Relaxed crystal structures

Pb2HfTiO6 (I4mm), relaxed in r2SCAN:
{"group": "I4mm", "cell": {"a": 5.671, "c": 8.318}, "sites": [["Pb", "4b", 0, 0.5, 0], ["Hf", "2a", 0, 0, 0.2241], ["Ti", "2a", 0, 0, 0.7225], ["O", "2a", 0, 0, 0.4571], ["O", "2a", 0, 0, 0.9414], ["O", "8c", 0.2438, 0.2438, 0.6885]]}

Pb4Hf3TeO13 (R3m), relaxed in r2SCAN:
{"group": "R3m", "cell": {"a": 7.566, "c": 18.524}, "sites": [["Pb", "3a", 0, 0, 0], ["Pb", "9b", 0.1658, 0.8342, 0.831], ["Hf", "9b", 0.166, 0.834, 0.3314], ["Te", "3a", 0, 0, 0.4978], ["O", "3a", 0, 0, 0.1276], ["O", "9b", 0.1215, 0.8785, 0.4404], ["O", "9b", 0.1339, 0.8661, 0.6951], ["O", "9b", 0.2035, 0.7965, 0.9693], ["O", "9b", 0.2109, 0.7891, 0.2216]]}
